Relaxed structures from a DFT study of MoO2Cl adsorbed on Si-terminated tetragonal MoSi2(112) precovered with 12.1 O per nm²

They can include metastable forms and reference structures, such as a clean host or a free molecule. Learned potentials proposed many of the starting structures, and made any amorphous part.

A slab (ClMo25O17Si60), relaxed in rev-vdW-DF2 with the first 48 atoms held:
103
Lattice="12.8556 0 0 -3.222 9.6417 0 0 0 25" pbc="T T F"
Si 3.178 3.18 6
Si 9.606 3.18 6
Si -0.039 6.394 6
Si 6.389 6.394 6
Si 3.172 9.608 6
Si 9.6 9.608 6
Si 5.609 2.397 6.673
Si 12.036 2.397 6.673
Si 2.392 5.611 6.673
Si 8.82 5.611 6.673
Si -0.825 8.825 6.673
Si 5.603 8.825 6.673
Mo 1.581 1.583 7.321
Mo 8.009 1.583 7.321
Mo 4.793 4.797 7.321
Mo 11.22 4.797 7.321
Mo 1.576 8.011 7.321
Mo 8.004 8.011 7.321
Si 3.982 0.769 7.968
Si 10.41 0.769 7.968
Si 0.765 3.983 7.968
Si 7.193 3.983 7.968
Si 3.977 7.197 7.968
Si 10.404 7.197 7.968
Si 3.196 3.199 8.641
Si 9.624 3.199 8.641
Si -0.02 6.413 8.641
Si 6.407 6.413 8.641
Si 3.191 9.627 8.641
Si 9.619 9.627 8.641
Mo 5.597 2.385 9.289
Mo 12.024 2.385 9.289
Mo 2.38 5.599 9.289
Mo 8.808 5.599 9.289
Mo -0.836 8.813 9.289
Mo 5.591 8.813 9.289
Si 1.57 1.571 9.937
Si 7.997 1.571 9.937
Si 4.781 4.785 9.937
Si 11.209 4.785 9.937
Si 1.564 7.999 9.937
Si 7.992 7.999 9.937
Si 4 0.787 10.609
Si 10.428 0.787 10.609
Si 0.784 4.001 10.609
Si 7.212 4.001 10.609
Si 3.995 7.215 10.609
Si 10.423 7.215 10.609
Mo 9.593 3.183 11.202
Mo 6.413 6.411 11.186
Mo 3.187 9.641 11.203
Mo 9.601 9.602 11.217
Mo 3.168 3.212 11.291
Mo 0.004 6.381 11.282
Si 8.8 5.564 11.93
Si 5.607 2.357 11.958
Si 12.018 2.376 11.955
Si 2.406 5.615 12.1
Si -0.846 8.778 12.077
Si 5.541 8.817 12.083
Si 1.593 1.538 12.432
Si 11.191 4.775 12.449
Si 8.036 1.712 12.539
Si 4.873 4.924 12.487
Si 7.875 8.168 12.512
Si 1.724 8.107 12.57
Mo 10.344 0.89 13.127
Mo 4.026 0.82 13.209
Mo 0.713 4.008 13.243
Mo 7.157 4.07 13.191
Mo 4.026 7.188 13.226
Mo 10.414 7.191 13.178
Si -0.234 6.338 13.815
Si 2.853 2.887 13.989
O 8.375 7.486 13.983
Si 5.407 2.763 14.464
Si 8.565 5.742 14.509
Si -2.126 9.164 14.676
O 10.902 2.376 14.849
O 3.97 9.18 14.816
Si -0.265 2.377 14.882
Si 9.246 2.388 14.913
O 8.6 3.866 14.915
O 0.023 0.737 14.973
O 4.012 3.8 15.011
O 6.992 5.658 15.046
O 10.051 6.054 15.02
O 0.615 7.188 14.988
Si 5.619 9.562 15.045
Si 5.765 0.392 15.14
Si 3.616 5.565 15.227
Si 5.747 6.801 15.152
Si 0.437 8.857 15.252
O 6.064 1.918 15.751
Mo 0.578 4.752 15.808
O 6.249 8.243 15.815
O -1.059 9.104 15.942
O 8.794 1.284 16.05
O 2.289 5.262 16.212
O 4.792 6.036 16.288
O 1.699 9.169 16.279
O 0.178 3.008 16.382
Cl -0.944 5.757 17.138

A slab (ClMo25O17Si60), relaxed in rev-vdW-DF2 with the first 48 atoms held:
103
Lattice="12.8556 0 0 -3.222 9.6417 0 0 0 25" pbc="T T F"
Si 3.178 3.18 6
Si 9.606 3.18 6
Si -0.039 6.394 6
Si 6.389 6.394 6
Si 3.172 9.608 6
Si 9.6 9.608 6
Si 5.609 2.397 6.673
Si 12.036 2.397 6.673
Si 2.392 5.611 6.673
Si 8.82 5.611 6.673
Si -0.825 8.825 6.673
Si 5.603 8.825 6.673
Mo 1.581 1.583 7.321
Mo 8.009 1.583 7.321
Mo 4.793 4.797 7.321
Mo 11.22 4.797 7.321
Mo 1.576 8.011 7.321
Mo 8.004 8.011 7.321
Si 3.982 0.769 7.968
Si 10.41 0.769 7.968
Si 0.765 3.983 7.968
Si 7.193 3.983 7.968
Si 3.977 7.197 7.968
Si 10.404 7.197 7.968
Si 3.196 3.199 8.641
Si 9.624 3.199 8.641
Si -0.02 6.413 8.641
Si 6.407 6.413 8.641
Si 3.191 9.627 8.641
Si 9.619 9.627 8.641
Mo 5.597 2.385 9.289
Mo 12.024 2.385 9.289
Mo 2.38 5.599 9.289
Mo 8.808 5.599 9.289
Mo -0.836 8.813 9.289
Mo 5.591 8.813 9.289
Si 1.57 1.571 9.937
Si 7.997 1.571 9.937
Si 4.781 4.785 9.937
Si 11.209 4.785 9.937
Si 1.564 7.999 9.937
Si 7.992 7.999 9.937
Si 4 0.787 10.609
Si 10.428 0.787 10.609
Si 0.784 4.001 10.609
Si 7.212 4.001 10.609
Si 3.995 7.215 10.609
Si 10.423 7.215 10.609
Mo 3.193 3.189 11.179
Mo 9.602 3.18 11.226
Mo -0.016 6.422 11.185
Mo 6.4 6.428 11.224
Mo 3.178 9.622 11.216
Mo -3.213 9.62 11.399
Si 5.573 8.829 11.939
Si 5.555 2.421 11.975
Si 11.971 2.458 12.001
Si 2.416 5.553 11.976
Si 8.775 5.572 12.023
Si -0.736 8.769 12.152
Si 1.651 1.707 12.505
Si -1.526 4.873 12.493
Si 4.891 4.854 12.53
Si 1.615 8.043 12.483
Si 8.035 8.019 12.572
Si 7.986 1.611 12.665
Mo 0.818 4.017 13.109
Mo -2.375 7.126 13.13
Mo 4.061 0.838 13.227
Mo 10.32 0.857 13.173
Mo 7.174 3.943 13.218
Mo 3.958 7.216 13.16
Si 3.203 9.479 13.752
Si 9.671 9.471 14.032
O 8.725 8.068 14.242
Si 5.742 8.767 14.495
O 9.095 4.096 14.589
Si 2.231 5.851 14.598
O 11.979 1.065 14.672
O 0.499 5.585 14.693
O 3.907 2.833 14.796
O 5.703 7.109 14.76
O 3.64 0.267 15.045
Si -0.124 2.602 14.956
Si 6.569 5.677 15.028
Si 9.431 5.699 15.019
Si -0.72 8.76 14.993
Si 9.874 2.696 15.082
Si 2.338 3.401 15.085
Si 5.464 3.428 15.114
Si -0.948 6.348 15.125
Mo 7.492 1.434 15.282
O -2.145 9.464 15.323
O 11.356 3.192 15.648
O 7.999 6.08 15.771
O 2.683 4.849 15.853
O 5.1 9.459 15.872
O 1.214 2.534 15.982
O 5.534 4.82 16.018
O -0.289 7.58 16.04
O 6.056 2.222 16.127
O 10.71 5.696 16.088
Cl 9.013 2.445 17.101

A slab (ClMo25O17Si60), relaxed in rev-vdW-DF2 with the first 48 atoms held:
103
Lattice="12.8556 0 0 -3.222 9.6417 0 0 0 25" pbc="T T F"
Si 3.178 3.18 6
Si 9.606 3.18 6
Si -0.039 6.394 6
Si 6.389 6.394 6
Si 3.172 9.608 6
Si 9.6 9.608 6
Si 5.609 2.397 6.673
Si 12.036 2.397 6.673
Si 2.392 5.611 6.673
Si 8.82 5.611 6.673
Si -0.825 8.825 6.673
Si 5.603 8.825 6.673
Mo 1.581 1.583 7.321
Mo 8.009 1.583 7.321
Mo 4.793 4.797 7.321
Mo 11.22 4.797 7.321
Mo 1.576 8.011 7.321
Mo 8.004 8.011 7.321
Si 3.982 0.769 7.968
Si 10.41 0.769 7.968
Si 0.765 3.983 7.968
Si 7.193 3.983 7.968
Si 3.977 7.197 7.968
Si 10.404 7.197 7.968
Si 3.196 3.199 8.641
Si 9.624 3.199 8.641
Si -0.02 6.413 8.641
Si 6.407 6.413 8.641
Si 3.191 9.627 8.641
Si 9.619 9.627 8.641
Mo 5.597 2.385 9.289
Mo 12.024 2.385 9.289
Mo 2.38 5.599 9.289
Mo 8.808 5.599 9.289
Mo -0.836 8.813 9.289
Mo 5.591 8.813 9.289
Si 1.57 1.571 9.937
Si 7.997 1.571 9.937
Si 4.781 4.785 9.937
Si 11.209 4.785 9.937
Si 1.564 7.999 9.937
Si 7.992 7.999 9.937
Si 4 0.787 10.609
Si 10.428 0.787 10.609
Si 0.784 4.001 10.609
Si 7.212 4.001 10.609
Si 3.995 7.215 10.609
Si 10.423 7.215 10.609
Mo 3.2 3.204 11.175
Mo 9.606 3.161 11.222
Mo -0.025 6.418 11.167
Mo 6.398 6.419 11.234
Mo 3.166 9.609 11.245
Mo 9.62 9.639 11.439
Si 2.425 5.549 11.948
Si 5.525 8.883 11.866
Si 5.578 2.386 11.987
Si 8.808 5.548 12.026
Si -0.747 8.769 11.964
Si 11.944 2.472 12.073
Si 1.629 1.776 12.426
Si 1.592 8.023 12.428
Si 4.918 4.836 12.53
Si -1.526 4.87 12.495
Si 8.023 1.581 12.618
Si 8.096 7.927 12.611
Mo 0.849 4.036 13.115
Mo -2.343 7.134 13.149
Mo 3.934 0.89 13.151
Mo 7.231 3.9 13.225
Mo 3.917 7.21 13.198
Mo 10.419 0.863 13.285
Si 6.184 8.191 14.029
Si -2.691 9.573 14.089
Si 3.08 9.314 14.166
Si 2.261 5.796 14.524
O 2.166 0.358 14.694
O 9.162 4.195 14.679
O 12.353 1.052 14.785
O 3.999 2.645 14.837
O 0.548 5.564 14.77
Si -0.001 8.695 14.766
O 5.607 6.89 14.898
O 9.855 8.217 14.916
Si 0.033 2.65 15.012
Si 10.043 2.825 15.01
Si 9.469 5.852 15.046
O 1.497 9.518 14.961
O 6.088 9.552 14.998
Mo 7.866 1.345 15.14
Si 5.616 3.205 15.103
Si 2.473 3.386 15.068
Si 6.596 5.508 15.098
Si -0.888 6.419 15.143
O 11.502 3.273 15.649
O 7.988 6.178 15.733
O 2.889 4.855 15.751
O 6.313 1.949 15.979
O -0.151 7.67 16.019
O 1.352 2.631 16.055
O 5.702 4.532 16.116
O 10.759 5.823 16.12
Cl 9.282 2.164 17.034

A slab (Mo24O15Si60), relaxed in rev-vdW-DF2 with the first 48 atoms held:
99
Lattice="12.8556 0 0 -3.222 9.6417 0 0 0 25" pbc="T T F"
Si 3.178 3.18 6
Si 9.606 3.18 6
Si -0.039 6.394 6
Si 6.389 6.394 6
Si 3.172 9.608 6
Si 9.6 9.608 6
Si 5.609 2.397 6.673
Si 12.036 2.397 6.673
Si 2.392 5.611 6.673
Si 8.82 5.611 6.673
Si -0.825 8.825 6.673
Si 5.603 8.825 6.673
Mo 1.581 1.583 7.321
Mo 8.009 1.583 7.321
Mo 4.793 4.797 7.321
Mo 11.22 4.797 7.321
Mo 1.576 8.011 7.321
Mo 8.004 8.011 7.321
Si 3.982 0.769 7.968
Si 10.41 0.769 7.968
Si 0.765 3.983 7.968
Si 7.193 3.983 7.968
Si 3.977 7.197 7.968
Si 10.404 7.197 7.968
Si 3.196 3.199 8.641
Si 9.624 3.199 8.641
Si -0.02 6.413 8.641
Si 6.407 6.413 8.641
Si 3.191 9.627 8.641
Si 9.619 9.627 8.641
Mo 5.597 2.385 9.289
Mo 12.024 2.385 9.289
Mo 2.38 5.599 9.289
Mo 8.808 5.599 9.289
Mo -0.836 8.813 9.289
Mo 5.591 8.813 9.289
Si 1.57 1.571 9.937
Si 7.997 1.571 9.937
Si 4.781 4.785 9.937
Si 11.209 4.785 9.937
Si 1.564 7.999 9.937
Si 7.992 7.999 9.937
Si 4 0.787 10.609
Si 10.428 0.787 10.609
Si 0.784 4.001 10.609
Si 7.212 4.001 10.609
Si 3.995 7.215 10.609
Si 10.423 7.215 10.609
Mo 3.184 3.196 11.184
Mo 9.6 3.185 11.234
Mo -0.011 6.41 11.194
Mo 6.388 6.418 11.23
Mo 3.191 9.618 11.236
Mo 9.641 9.597 11.393
Si 5.578 8.819 11.868
Si 5.538 2.418 11.981
Si 12.001 2.413 11.97
Si 2.392 5.556 11.98
Si 8.779 5.572 12.029
Si -0.751 8.746 12.118
Si 1.671 1.682 12.529
Si -1.521 4.839 12.493
Si 4.817 4.895 12.493
Si 1.63 8.06 12.504
Si 8.006 1.655 12.595
Si 8.059 7.974 12.573
Mo 0.819 3.988 13.127
Mo 4.066 0.802 13.222
Mo 10.347 0.823 13.163
Mo 7.132 4.016 13.169
Mo 10.485 7.082 13.167
Mo 3.935 7.254 13.222
Si 6.424 0.031 13.795
Si 9.69 9.418 14.055
O 8.724 8.023 14.254
Si 5.685 8.771 14.301
Si 9.973 2.74 14.578
Si 2.188 5.807 14.589
O 11.991 1.025 14.665
O 8.889 3.976 14.748
O 0.46 5.529 14.742
Si 5.373 3.517 14.834
O 3.895 2.727 14.911
O 5.642 7.16 14.871
O 3.622 0.101 15.006
Si -0.146 2.568 14.956
Si 6.556 5.724 15.047
Si 2.305 3.36 15.122
Si 9.361 5.626 15.055
Si -0.783 8.654 15.053
Si -0.998 6.275 15.179
O -2.169 9.436 15.383
O 11.251 3.155 15.545
O 2.688 4.82 15.848
O 7.964 6.077 15.841
O 1.153 2.532 16.031
O 5.55 4.718 15.976
O 10.646 5.601 16.113
O -0.379 7.493 16.14
